Relaxed structures from a DFT study of As on Si's site next to interstitial Si in Si (Fd-3m)

They can include metastable forms, forms that only their symmetry keeps from distorting, and reference structures, such as a clean host or a free molecule. Many lattices were held, and may come from another functional. Learned potentials proposed many of the starting structures, and made any amorphous part.

A supercell with the defect (1 As and 216 Si atoms, charge +1), relaxed in r2SCAN:
217
Lattice="16.3327 0 0 0 0 16.3327 0 -16.3327 0" pbc="T T T"
Si 0.686 -15.65 0.689
Si 6.134 -15.647 0.694
Si 11.567 -15.649 0.682
Si 3.405 -12.924 0.692
Si 8.846 -12.924 0.676
Si 14.292 -12.922 0.685
Si 0.683 -10.207 0.688
Si 6.126 -10.206 0.682
Si 11.567 -10.2 0.673
Si 3.406 -7.486 0.684
Si 8.848 -7.485 0.679
Si 14.289 -7.504 0.696
Si 0.685 -4.77 0.691
Si 6.128 -4.765 0.682
Si 11.566 -4.77 0.682
Si 3.41 -2.044 0.693
Si 8.847 -2.045 0.679
Si 14.292 -2.046 0.687
Si 4.763 -14.291 2.048
Si 10.202 -14.285 2.034
Si 15.652 -14.287 2.041
Si 2.042 -11.567 2.049
Si 7.485 -11.567 2.041
Si 12.927 -11.556 2.034
Si 4.765 -8.847 2.044
Si 10.207 -8.845 2.039
Si 2.046 -6.128 2.049
Si 7.486 -6.126 2.041
Si 12.93 -6.129 2.042
Si 4.767 -3.409 2.046
Si 10.204 -3.409 2.036
Si 15.653 -3.408 2.044
Si 2.044 -0.682 2.047
Si 7.477 -0.683 2.034
Si 12.927 -0.68 2.038
Si 15.654 -8.856 2.051
Si 3.401 -15.655 3.408
Si 8.815 -15.643 3.373
Si 14.284 -15.647 3.395
Si 0.678 -12.93 3.405
Si 6.118 -12.925 3.403
Si 11.562 -12.914 3.386
Si 3.401 -10.205 3.405
Si 8.844 -10.204 3.4
Si 14.287 -10.21 3.406
Si 0.68 -7.491 3.403
Si 6.124 -7.485 3.403
Si 11.566 -7.487 3.402
Si 3.407 -4.767 3.407
Si 8.845 -4.766 3.401
Si 14.289 -4.768 3.4
Si 0.68 -2.046 3.403
Si 6.121 -2.046 3.405
Si 11.557 -2.042 3.389
Si 12.917 -14.276 4.737
Si 12.917 -3.406 4.748
Si 10.149 -0.686 4.705
Si 15.644 -0.68 4.749
Si 2.041 -14.29 4.764
Si 7.476 -14.287 4.759
Si 4.759 -11.566 4.764
Si 10.203 -11.564 4.759
Si 15.648 -11.57 4.761
Si 2.04 -8.849 4.765
Si 7.484 -8.845 4.762
Si 12.927 -8.847 4.762
Si 4.763 -6.129 4.767
Si 10.206 -6.127 4.761
Si 15.648 -6.134 4.756
Si 2.041 -3.407 4.762
Si 7.481 -3.409 4.759
Si 4.761 -0.682 4.769
Si 11.458 -15.61 6.014
Si 0.669 -15.655 6.114
Si 6.122 -15.651 6.125
Si 3.399 -12.929 6.126
Si 8.829 -12.915 6.117
Si 14.28 -12.928 6.115
Si 0.676 -10.211 6.123
Si 6.117 -10.203 6.123
Si 11.566 -10.207 6.122
Si 3.4 -7.491 6.124
Si 8.846 -7.487 6.123
Si 14.291 -7.491 6.121
Si 0.682 -4.776 6.111
Si 6.127 -4.77 6.122
Si 11.566 -4.765 6.12
Si 3.402 -2.056 6.132
Si 8.832 -2.041 6.112
Si 14.253 -2.016 6.098
Si 12.795 -0.617 7.347
Si 4.769 -14.283 7.484
Si 10.181 -14.276 7.472
Si 15.652 -14.286 7.466
Si 2.037 -11.57 7.484
Si 7.477 -11.558 7.483
Si 12.926 -11.568 7.483
Si 4.76 -8.849 7.487
Si 10.207 -8.846 7.484
Si 15.651 -8.849 7.483
Si 2.043 -6.132 7.483
Si 7.488 -6.129 7.485
Si 12.925 -6.135 7.476
Si 4.773 -3.412 7.489
Si 10.192 -3.406 7.468
Si 15.611 -3.399 7.461
Si 7.481 -0.68 7.483
Si 2.058 -0.645 7.479
Si 14.118 -15.557 8.708
Si 8.836 -15.645 8.84
Si 0.667 -12.928 8.845
Si 6.126 -12.924 8.848
Si 11.547 -12.918 8.836
Si 3.401 -10.213 8.849
Si 8.845 -10.206 8.844
Si 14.287 -10.208 8.844
Si 0.686 -7.495 8.843
Si 6.14 -7.504 8.846
Si 11.568 -7.488 8.846
Si 3.456 -4.822 8.84
Si 8.845 -4.765 8.845
Si 14.299 -4.792 8.837
Si 0.831 -2.184 8.765
Si 6.129 -2.046 8.848
Si 11.535 -2.007 8.8
Si 3.425 -15.649 8.858
Si 14.674 -1.408 9.254
Si 12.942 -3.366 10.137
Si 2.072 -14.258 10.187
Si 7.485 -14.285 10.208
Si 12.889 -14.266 10.218
Si 4.774 -11.56 10.21
Si 10.199 -11.563 10.204
Si 15.651 -11.563 10.207
Si 2.045 -8.851 10.209
Si 7.499 -8.848 10.208
Si 12.929 -8.848 10.206
Si 4.797 -6.159 10.219
Si 10.216 -6.117 10.201
Si 15.656 -6.145 10.206
Si 2.128 -3.483 10.232
Si 7.488 -3.407 10.208
Si 4.778 -0.685 10.216
Si 10.192 -0.676 10.2
As 0.045 -1.246 10.94
Si 6.132 -15.649 11.574
Si 11.548 -15.647 11.564
Si 3.421 -12.917 11.582
Si 8.845 -12.926 11.569
Si 14.284 -12.922 11.559
Si 0.682 -10.208 11.571
Si 6.134 -10.202 11.573
Si 11.565 -10.207 11.565
Si 3.41 -7.498 11.574
Si 8.855 -7.479 11.569
Si 14.289 -7.492 11.571
Si 0.688 -4.795 11.571
Si 6.133 -4.769 11.573
Si 11.578 -4.746 11.563
Si 3.422 -2.036 11.588
Si 8.845 -2.043 11.568
Si 0.829 -15.502 11.73
Si 14.218 -2.154 11.743
Si 4.78 -14.286 12.939
Si 10.201 -14.285 12.935
Si 2.046 -11.563 12.934
Si 7.492 -11.563 12.932
Si 12.925 -11.565 12.928
Si 4.771 -8.85 12.937
Si 10.21 -8.844 12.927
Si 15.654 -8.849 12.932
Si 2.052 -6.14 12.94
Si 7.494 -6.124 12.933
Si 12.933 -6.123 12.925
Si 4.777 -3.407 12.939
Si 10.211 -3.399 12.926
Si 7.49 -0.68 12.933
Si 15.625 -14.251 12.964
Si 15.685 -3.484 13.015
Si 2.131 -0.655 13.021
Si 12.916 -0.63 12.959
Si 8.847 -15.653 14.295
Si 14.3 -15.641 14.322
Si 0.692 -12.916 14.309
Si 6.135 -12.923 14.295
Si 11.568 -12.927 14.29
Si 3.41 -10.21 14.299
Si 8.85 -10.202 14.29
Si 14.292 -10.211 14.29
Si 0.685 -7.498 14.299
Si 6.13 -7.485 14.294
Si 11.571 -7.485 14.284
Si 3.407 -4.766 14.295
Si 8.855 -4.765 14.292
Si 14.287 -4.816 14.343
Si 11.573 -2.051 14.297
Si 0.701 -2.037 14.315
Si 6.136 -2.044 14.298
Si 3.472 -15.634 14.362
Si 10.208 -11.563 15.649
Si 12.933 -8.845 15.646
Si 10.213 -6.128 15.649
Si 2.051 -14.287 15.668
Si 7.489 -14.29 15.655
Si 12.926 -14.278 15.662
Si 4.769 -11.571 15.658
Si 15.654 -11.561 15.661
Si 2.049 -8.852 15.659
Si 7.488 -8.846 15.653
Si 15.665 -6.157 15.684
Si 4.768 -6.126 15.655
Si 2.053 -3.408 15.668
Si 7.493 -3.408 15.652
Si 12.935 -3.41 15.662
Si 4.799 -0.689 15.688
Si 10.211 -0.679 15.653
Si 15.661 -0.685 15.668
